Relaxed crystal structures

YBiCl6 (P-6), relaxed in r2SCAN+D4:
{"group": "P-6", "cell": {"a": 7.491, "c": 4.034}, "sites": [["Y", "1c", "1/3", "2/3", 0], ["Bi", "1f", "2/3", "1/3", 0.5], ["Cl", "3j", 0.3855, 0.3002, 0], ["Cl", "3k", 0.6048, 0.7017, 0.5]]}

YCl3 (P63/m), relaxed in r2SCAN+D4:
{"group": "P6_3/m", "cell": {"a": 7.419, "c": 3.986}, "sites": [["Y", "2c", "1/3", "2/3", 0.25], ["Cl", "6h", 0.3923, 0.0915, 0.25]]}

YBiCl6 (P-3), relaxed in r2SCAN+D4:
{"group": "P-3", "cell": {"a": 7.498, "c": 8.07}, "sites": [["Y", "2d", "1/3", "2/3", 0.1245], ["Bi", "2d", "1/3", "2/3", 0.6261], ["Cl", "6g", 0.3914, 0.3008, 0.1197], ["Cl", "6g", 0.3906, 0.2963, 0.6307]]}

ThSCl2 (Pnma), relaxed in r2SCAN+D4:
{"group": "Pnma", "cell": {"a": 7.361, "b": 9.271, "c": 5.656}, "sites": [["Th", "4c", 0.3728, 0.25, 0.0432], ["S", "4c", 0.5286, 0.25, 0.6107], ["Cl", "8d", 0.1715, 0.0625, 0.3611]]}

LuBiCl6 (P21/m), relaxed in r2SCAN+D4:
{"group": "P2_1/m", "cell": {"a": 6.799, "b": 9.619, "c": 6.08, "beta": 89.81}, "sites": [["Lu", "2e", 0.383, 0.25, 0.0649], ["Bi", "2e", 0.8847, 0.25, 0.443], ["Cl", "2e", 0.53, 0.25, 0.6769], ["Cl", "2e", 0.0485, 0.25, 0.8527], ["Cl", "4f", 0.1735, 0.0751, 0.3166], ["Cl", "4f", 0.6577, 0.0765, 0.1793]]}

BiCmCl6 (P-3), relaxed in r2SCAN+D4:
{"group": "P-3", "cell": {"a": 7.443, "c": 8.309}, "sites": [["Cm", "2d", "1/3", "2/3", 0.1242], ["Bi", "2d", "1/3", "2/3", 0.6221], ["Cl", "6g", 0.3879, 0.3011, 0.1247], ["Cl", "6g", 0.3876, 0.2976, 0.6255]]}
